Relaxed structures: amorphous Hf70Ti24Sr6 oxide

A learned potential made each cell by melting and quenching, and DFT then relaxed it at 0 K.

A cell of the glass, with its volume free (Hf24O66Sr2Ti8), relaxed in r2SCAN+rVV10:
100
Lattice="10.7486 0 0 0 10.7486 0 0 0 10.7486" pbc="T T T"
O 7.421 0.655 0.121
O 2.139 7.989 0.146
Hf 0.685 9.802 0.117
Ti 6.035 6.814 0.381
O 2.588 10.575 0.483
Hf 3.054 1.762 0.639
O 7.403 3.104 0.602
O 4.816 5.561 0.676
Hf 9.077 1.625 0.79
Hf 0.512 4.592 0.779
O 7.892 6.203 1.033
Hf 6.471 9.792 1.003
O 9.96 8.645 1.063
O 4.953 2.125 1.428
O 1.596 2.959 1.36
O 2.288 5.629 1.404
O 10.592 0.588 1.729
O 5.774 7.967 1.798
O 10.694 6.032 2.114
O 9.872 3.159 2.182
Hf 1.659 7.351 2.28
O 7.968 9.608 2.417
O 1.153 9.321 2.481
O 8.037 1.324 2.632
O 2.7 1.158 2.702
O 3.393 8.41 2.81
Hf 8.823 6.52 2.867
O 5.503 10.353 2.864
Hf 9.924 9.749 3.028
Hf 0.731 2.135 3.098
O 6.334 3.957 3.593
Hf 2.666 10.178 3.714
Hf 8.131 2.967 3.754
Hf 5.219 8.136 3.757
Ti 7.074 10.704 3.843
Sr 4.424 2.531 3.921
O 7.064 6.978 3.851
O 9.796 7.95 3.863
O 1.852 3.564 3.956
O 8.752 4.917 3.975
O 0.735 0.283 4.245
O 1.81 6.774 4.167
O 8.915 10.486 4.726
O 6.711 1.442 4.83
O 10.026 2.467 4.8
Ti 1.669 5.144 4.836
O 4.822 6.506 4.946
Hf 6.615 5.336 4.993
O 6.439 9.306 5.014
O 3.917 9.203 5.126
O 3.151 0.881 5.337
O 7.617 3.465 5.789
Hf 10.33 0.661 5.946
Sr 8.53 8.397 6.017
O 2.975 4.998 6.069
O 0.325 5.11 6.063
O 8.185 5.951 6.21
Hf 9.407 4.045 6.537
O 10.729 9.454 6.545
Hf 5.165 9.5 6.742
O 4.976 2.371 6.761
Hf 4.094 6.536 6.929
Ti 3.044 1.332 7.047
Hf 6.985 1.778 6.979
O 5.704 5.07 6.971
O 1.117 1.151 7.224
O 9.074 1.733 7.188
O 5.94 7.639 7.207
O 6.726 10.621 7.282
O 1.832 6.707 7.616
O 2.919 3.084 7.737
Hf 1.691 4.694 7.843
Ti 7.241 6.214 7.849
O 3.55 8.432 7.751
Hf 1.175 8.572 7.829
O 0.093 3.494 7.93
O 4.036 0.083 7.968
Ti 4.765 3.539 8.225
O 8.413 4.565 8.203
O 8.459 7.45 8.328
O 3.843 5.314 8.61
O 6.507 2.723 8.789
Ti 0.218 1.851 8.947
O 1.78 9.987 9.039
O 10.666 8.431 9.364
O 6.71 5.732 9.586
Hf 3.65 9.537 9.732
O 1.711 1.931 9.77
O 1.618 4.956 9.844
O 4.311 2.689 9.879
O 10.138 0.482 9.979
O 4.636 7.761 10.107
Hf 8.246 4.493 10.179
O 9.899 3.074 10.303
O 9.861 5.693 10.347
Hf 9.072 7.59 10.272
Hf 3.195 6.215 10.442
O 7.26 8.449 10.515
O 5.058 10.734 10.538
Ti 5.987 1.993 10.693

A cell of the glass, with its volume free (Hf24O66Sr2Ti8), relaxed in r2SCAN+rVV10:
100
Lattice="10.6199 0 0 0 10.6199 0 0 0 10.6199" pbc="T T T"
O 0.283 1.731 0.046
O 1.597 10.242 0
O 10.127 8.227 0.311
Ti 8.208 8.129 0.372
Hf 10.121 10.505 0.477
O 4.538 3.915 0.664
Hf 0.651 6.567 0.758
O 4.648 6.614 0.853
O 4.007 9.509 1.067
O 6.309 1.212 1.206
O 2.185 5.162 1.167
O 2.115 7.967 1.289
O 2.418 1.612 1.429
O 7.9 6.489 1.385
Hf 4.42 2.16 1.696
O 8.09 4.088 1.717
Hf 5.948 5.137 1.709
O 9.166 1.164 1.832
O 8.01 9.316 1.834
Ti 7.688 2.256 2.115
Hf 2.291 10.244 2.134
O 0.237 9.953 2.293
O 10.572 5.823 2.455
Hf 3.804 7.406 2.508
O 5.938 3.171 2.719
O 4.432 5.483 3.035
Hf 1.92 4.693 3.06
O 3.97 0.603 3.175
O 3.277 3.205 3.232
Hf 8.743 5.636 3.362
O 5.501 8.288 3.388
Ti 7.317 9.035 3.413
Hf 10.051 0.597 3.732
O 1.495 0.926 3.719
O 0.395 3.567 3.691
O 6.765 5.329 3.677
O 2.307 6.536 3.748
O 2.887 8.977 3.656
O 8.252 2.035 3.908
O 6.441 10.614 3.911
O 8.307 7.504 3.994
Ti 2.939 1.75 4.532
Ti 5.22 4.177 4.462
O 8.777 9.847 4.48
Hf 4.628 9.798 4.618
O 4.829 2.306 4.928
O 0.011 7.034 5.144
O 9.065 4.707 5.179
Hf 1.878 7.871 5.203
Hf 6.727 1.643 5.293
O 0.616 9.472 5.367
Ti 9.401 8.28 5.51
Hf 10.522 3.294 5.57
O 4.04 4.893 5.591
O 10.336 1.349 5.661
O 2.01 2.964 5.667
O 3.145 0.275 5.803
O 6.617 3.773 5.762
O 3.96 8.142 5.847
O 5.645 0.027 6.204
Ti 7.723 5.303 6.502
O 8.501 6.973 6.555
O 2.032 6.532 6.718
O 7.749 1.564 6.946
Hf 4.001 6.385 6.931
O 6.072 6.06 7.158
O 9.5 9.367 7.171
Hf 0.611 10.542 7.152
O 4.362 2.369 7.536
O 0.429 3.79 7.493
Hf 4.275 0.433 7.609
Hf 2.588 3.246 7.614
O 6.885 8.875 7.79
O 8.372 4.672 8.031
Sr 10.576 6.572 7.996
O 2.155 1.157 8.139
Hf 8.005 10.516 8.086
O 1.528 9.049 8.189
O 3.704 4.763 8.297
O 9.975 1.027 8.381
Sr 6.308 3.141 8.569
Hf 6.393 7.309 8.767
O 6.17 0.643 8.854
O 4.279 7.148 8.915
O 4.173 9.692 9.072
Hf 10.258 2.928 9.235
O 8.31 6.968 9.47
O 1.949 3.289 9.596
O 1.911 6.656 9.702
Hf 2.674 8.599 9.807
O 8.43 3.016 9.99
O 8.475 10.03 10.024
O 10.321 5.097 10.141
O 6.325 5.247 10.071
Ti 2.214 1.532 10.23
Hf 3.568 5.415 10.198
O 4.118 1.38 10.34
Hf 8.306 5.029 10.369
O 6.404 8.48 10.492
Hf 5.546 10.342 10.556

A cell of the glass, with its volume free (Hf23O64Sr2Ti8), relaxed in r2SCAN+rVV10:
97
Lattice="10.6307 0 0 0 10.6307 0 0 0 10.6307" pbc="T T T"
Sr 2.75 0.956 0.131
Ti 0.297 3.833 0.231
Hf 10.121 9.609 0.208
Hf 6.484 10.523 0.256
O 6.955 4.176 0.638
O 6.828 8.412 0.573
O 1.35 5.359 0.947
O 8.812 6.74 0.968
O 0.481 7.93 1.098
O 1.395 2.756 1.248
O 4.466 5.699 1.204
Hf 8.257 2.685 1.262
Hf 4.797 7.838 1.291
Hf 3.084 4.29 1.41
O 0.999 10.458 1.374
O 9.693 4.345 1.499
O 5.049 9.998 1.702
O 6.967 1.117 1.789
O 8.963 9.475 1.896
Hf 10.424 6.203 2.129
O 3.066 8.093 2.063
O 4.816 3.077 2.187
Ti 7.842 7.903 2.168
O 9.602 1.548 2.317
Hf 6.038 4.736 2.356
O 6.236 6.82 2.492
O 2.939 0.956 2.645
Hf 1.426 8.929 2.664
Hf 4.992 1.121 2.875
Hf 0.989 1.51 2.91
O 7.592 3.522 3.063
O 2.865 4.369 3.36
Hf 8.542 0.079 3.57
O 8.525 6.492 3.565
O 7.295 8.832 3.61
O 0.165 7.64 3.699
O 0.333 5.093 3.849
O 0.281 10.468 3.802
O 6.628 0.611 4.126
O 5.945 5.006 4.437
O 4.794 7.803 4.391
O 1.508 2.482 4.684
O 2.224 8.93 4.662
O 4.436 1.391 4.79
Ti 1.834 4.534 4.807
Hf 6.669 7.211 4.776
O 8.871 1.789 4.853
Ti 7.949 3.247 4.873
Hf 9.924 6.33 5.244
O 2.69 6.109 5.306
O 8.99 9.683 5.259
Ti 3.38 7.738 5.405
Hf 0.338 9.443 5.603
O 8.848 4.539 5.842
O 6.413 2.825 5.917
Hf 6.055 0.555 6.03
Hf 2.887 1.658 5.986
Ti 5.261 4.311 6.062
O 8.242 7.229 6.119
O 6.435 9.19 6.062
O 3.434 3.708 6.244
O 1.601 0.178 6.335
O 0.615 4.977 6.443
O 0.264 7.646 6.459
O 5.655 6.045 6.587
O 4.308 0.371 7.024
Hf 8.166 9.053 7.134
O 3.92 8.075 7.205
O 7.499 0.453 7.476
O 10.077 10.094 7.46
O 10.244 2.114 7.629
Hf 9.917 4.116 7.668
O 2.312 1.96 7.997
Ti 0.813 0.625 8.052
O 5.165 3.763 8.119
O 7.962 3.385 8.199
Hf 5.089 6.716 8.429
Hf 3.025 3.841 8.502
O 6.915 8.065 8.464
Hf 3.941 9.649 8.475
O 3.313 5.802 8.623
Sr 1.053 6.938 8.725
Hf 8.701 1.393 8.839
O 9.419 5.669 8.84
O 2.084 9.897 8.934
O 0.995 4.182 9.08
Ti 6.587 3.713 9.323
O 9.617 8.293 9.329
O 6.534 5.66 9.366
O 4.911 0.2 9.735
O 0.041 0.636 9.714
Hf 8.159 6.951 9.701
O 4.426 8.075 9.886
O 7.012 1.956 10.038
O 8.354 10.443 10.105
O 9.5 2.798 10.233
O 3.514 3.295 10.31

A cell of the glass, with its volume free (Hf24O66Sr2Ti8), relaxed in r2SCAN+rVV10:
100
Lattice="10.5683 0 0 0 10.5683 0 0 0 10.5683" pbc="T T T"
O 1.736 0.132 0.144
O 5.141 4.444 0.063
Hf 9.939 10.341 0.458
O 3.204 6.488 0.564
O 8.837 8.476 0.578
O 0.05 6.382 0.66
Ti 3.381 0.044 0.819
O 7.826 0.371 0.882
O 7.391 6.061 0.892
O 7.173 3.225 0.988
O 3.116 2.069 1.136
Hf 5.189 2.709 1.16
O 6.229 8.654 1.173
Hf 9.16 2.819 1.389
O 0.616 3.608 1.506
O 0.491 8.997 1.548
Hf 1.75 5.461 1.687
Hf 4.631 7.49 1.686
O 5.092 0.705 1.795
O 3.247 9.02 1.848
O 10.457 1.21 1.886
Hf 9.838 7.592 2.19
Hf 6.617 10.214 2.543
O 9.065 4.605 2.612
O 5.552 5.875 2.638
Hf 1.737 2.194 2.653
Ti 7.457 5.509 2.786
O 2.674 4.244 2.985
O 0.898 6.724 2.97
O 1.628 0.076 3.144
O 5.079 3.4 3.052
O 3.311 6.799 3.162
O 8.478 9.715 3.17
O 8.687 2.113 3.324
O 8.202 7.058 3.41
Hf 1.924 8.591 3.536
O 5.526 8.678 3.451
Ti 4.184 5.18 3.756
Hf 10.196 0.331 3.86
O 10.449 8.7 4.053
O 3.009 1.85 4.203
O 6.243 0.876 4.32
O 0.433 2.38 4.339
O 7.344 4.558 4.48
Hf 9.254 3.625 4.565
Hf 4.843 2.294 4.735
Hf 8.461 8.476 5.006
O 3.359 8.916 5.034
O 5.055 6.545 5.23
Ti 5.188 8.363 5.222
O 4.517 4.269 5.342
O 0.915 0.066 5.549
O 8.996 10.488 5.536
O 1.7 7.018 5.603
O 6.747 9.338 5.734
O 9.965 5.291 5.842
Hf 1.854 1.85 5.965
O 1.921 3.834 5.984
O 7.456 6.815 6.03
O 8.746 2.495 6.114
Hf 7.252 0.835 6.186
Hf 6.288 5.053 6.193
O 6.198 2.735 6.308
O 3.779 1.695 6.615
Ti 2.713 8.05 6.696
O 9.521 8.296 6.708
Hf 1.226 5.399 6.761
O 4.594 8.414 7.184
Hf 10.356 10.175 7.251
Hf 8.91 6.44 7.35
O 0.496 1.572 7.584
O 8.018 4.603 7.567
O 1.673 9.151 7.576
O 5.961 0.541 7.762
O 8.528 0.695 7.909
O 2.794 6.455 7.916
Hf 5.044 2.477 8.048
Hf 9.2 2.782 8.098
O 5.514 4.807 8.124
O 0.245 4.046 8.21
O 0.129 6.529 8.43
O 3.415 3.457 8.698
O 7.198 2.747 8.882
Ti 5.202 8.823 8.851
O 7.819 6.603 9.06
O 10.274 9.696 9.226
O 6.947 9.25 9.272
Hf 3.782 5.331 9.356
Hf 7.206 0.778 9.535
Sr 1.57 2.34 9.692
Hf 7.081 4.694 9.744
Ti 0.065 5.235 9.747
O 5.245 7.217 9.776
O 5.28 1.591 9.944
Sr 1.614 8.258 9.875
O 3.982 9.655 9.878
O 9.486 1.733 10.073
O 9.096 4.239 10.125
O 1.82 4.82 10.158
Ti 7.354 7.74 10.503

A cell of the glass, with its volume free (Hf23O64Sr2Ti8), relaxed in r2SCAN+rVV10:
97
Lattice="10.6848 0 0 0 10.6848 0 0 0 10.6848" pbc="T T T"
O 4.532 4.068 0.045
O 6.764 2.34 0.095
Hf 7.674 7.938 0.151
O 1.998 4.38 0.252
O 2.846 9.885 0.386
O 4.788 1.037 0.606
Hf 6.747 0.299 0.656
O 10.617 0.699 0.729
O 8.544 9.728 0.89
O 0.627 7.067 1.117
Ti 3.428 5.291 1.19
Ti 5.164 2.898 1.346
Hf 0.686 2.627 1.364
O 10.566 4.617 1.748
O 6.947 7.265 1.809
O 2.427 1.585 1.866
O 5.645 9.82 2.042
Hf 3.7 10.649 2.068
Ti 9.351 0.375 2.218
O 6.485 3.797 2.307
O 3.849 3.823 2.424
O 7.479 0.947 2.451
O 9.73 2.216 2.513
O 4.949 6.137 2.462
O 3.378 8.632 2.595
O 2.426 5.809 2.674
Hf 5.365 8.148 3.005
O 4.933 1.705 3.127
Hf 0.351 6.191 3.052
Hf 7.218 5.716 3.259
O 9.082 6.488 3.298
O 1.138 2.996 3.398
O 10.025 10.138 3.43
Hf 2.918 2.292 3.807
Hf 6.876 2.435 3.817
Ti 3.916 5.486 3.924
O 2.927 0.106 4.032
O 0.936 7.844 4.038
O 8.153 4.099 4.126
Hf 9.987 3.251 4.313
O 6.835 7.449 4.316
Hf 2.594 8.755 4.527
O 8.547 1.713 4.789
O 0.345 4.945 4.789
O 5.649 5.292 4.799
O 3.73 7.037 4.845
O 3.235 4.082 4.887
O 4.976 9.078 4.881
Sr 9.286 8.461 5.002
O 5.919 2.655 5.59
O 2.22 1.962 5.739
Sr 4.792 0.501 6.108
Hf 5.775 7.472 6.072
O 10.07 10.57 6.224
O 10.486 2.713 6.284
Hf 1.719 4.206 6.289
O 1.704 9.246 6.324
Ti 8.878 1.202 6.485
O 7.34 0.267 6.732
Hf 5.524 4.324 6.681
O 1.923 6.102 6.732
Hf 1.227 0.602 6.835
O 7.518 8.206 6.84
O 7.115 5.677 6.893
O 10.055 7.364 7.138
O 3.637 3.872 7.368
O 4.68 6.312 7.523
O 5.21 8.828 7.632
O 2.973 0.266 7.7
Hf 1.23 7.66 7.66
O 8.432 2.509 7.904
Hf 8.43 6.635 8.089
O 1.301 3.632 8.221
Hf 6.998 9.658 8.247
O 9.66 4.945 8.439
O 10.676 1.064 8.462
Ti 10.143 3.194 8.453
O 5.99 3.589 8.477
O 5.571 0.77 8.615
Ti 4.724 7.394 8.939
O 3.133 8.474 8.914
Ti 6.872 2.144 8.958
O 8.656 8.767 9.078
Hf 3.076 3.579 9.273
O 6.581 7.067 9.287
Hf 3.801 0.027 9.435
O 1.258 6.528 9.383
O 0.677 9.066 9.426
O 7.981 0.486 9.51
O 2.862 1.772 9.74
Hf 9.928 10.394 9.804
O 6.087 9.348 10.19
O 10.358 3.268 10.271
O 8.919 6.465 10.301
Hf 10.646 5.431 10.516
O 3.728 6.755 10.667
Hf 2.002 8.048 10.677

A cell of the glass, with its volume free (Hf23O64Sr2Ti8), relaxed in r2SCAN+rVV10:
97
Lattice="10.5695 0 0 0 10.5695 0 0 0 10.5695" pbc="T T T"
O 4.651 9.187 0.078
O 5.246 4.97 0.179
O 7.293 3.124 0.288
Ti 7.118 4.901 0.373
O 0.046 8.363 0.362
Ti 3.004 10.248 0.515
Hf 5.206 2.506 0.63
Hf 5.122 7.19 0.687
Hf 1.716 7.353 0.674
O 1.382 0.682 0.854
O 3.033 3.785 1.125
O 3.807 1.151 1.215
O 0.027 3.377 1.486
O 8.807 1.233 1.636
O 6.799 6.24 1.726
O 2.616 9.013 1.753
Hf 1.908 2.268 1.958
O 3.616 6.384 2.025
Sr 10.522 9.922 2.301
O 5.096 8.244 2.416
O 5.087 3.198 2.456
O 1.18 7.084 2.636
O 7.819 3.996 2.828
O 8.218 9.012 2.752
Hf 3.8 4.638 3.036
Hf 9.311 2.631 3.064
O 1.795 4.135 3.362
Hf 3.266 7.937 3.437
Hf 6.34 9.38 3.387
O 5.31 0.475 3.493
O 0.528 1.721 3.489
Ti 7.202 5.603 3.495
O 9.182 6.295 3.54
O 2.886 1.667 3.853
O 5.527 5.213 3.956
Hf 0.557 5.753 4.018
O 1.943 9.261 4.214
Hf 8.807 8.067 4.404
Sr 6.058 2.637 4.531
O 10.112 3.904 4.542
O 6.912 7.391 4.499
O 2.798 6.379 4.563
Ti 3.796 0.281 4.701
O 8.424 1.837 4.801
O 4.604 8.949 4.84
O 9.908 9.805 4.774
Hf 1.561 2.892 5.077
O 3.593 3.841 5.164
O 7.315 9.619 5.198
O 0.005 7.317 5.475
O 7.632 4.761 5.616
Ti 0.877 9.303 5.761
O 1.215 4.977 5.888
O 4.661 1.071 6.002
O 2.338 10.484 6.229
Hf 8.978 3.411 6.336
Hf 3.236 5.434 6.346
O 4.985 6.515 6.334
Hf 6.053 8.326 6.349
Hf 8.533 0.281 6.359
O 0.121 2.196 6.461
O 6.079 3.155 6.94
O 2.428 2.593 7.073
Hf 6.266 5.153 7.12
O 10.067 9.903 7.205
Hf 0.396 6.336 7.326
O 7.413 7.047 7.254
O 1.512 8.292 7.295
O 8.287 1.894 7.432
Hf 4.377 2.394 7.621
O 7.093 9.819 7.584
O 9.777 4.742 7.804
O 4.727 8.692 7.84
O 4.313 4.599 7.894
Hf 2.981 9.656 7.95
O 2.137 5.821 8.067
Ti 0.89 2.13 8.199
O 9.776 7.518 8.557
O 1.354 0.478 8.661
O 4.316 0.508 8.654
O 7.002 5.289 8.982
Ti 8.057 6.878 9.028
Hf 0.036 9.378 9.176
O 1.505 3.443 9.347
Hf 5.955 9.863 9.252
O 9.801 2.359 9.541
O 4.178 2.876 9.569
O 2.142 9.048 9.741
Hf 3.155 4.77 9.752
O 8.984 10.344 9.831
O 6.801 7.898 9.91
O 3.496 6.771 10.149
Hf 10.346 4.205 10.262
O 6.48 0.883 10.387
Ti 8.412 1.375 10.45
O 1.21 5.582 10.533
O 8.84 5.616 10.456
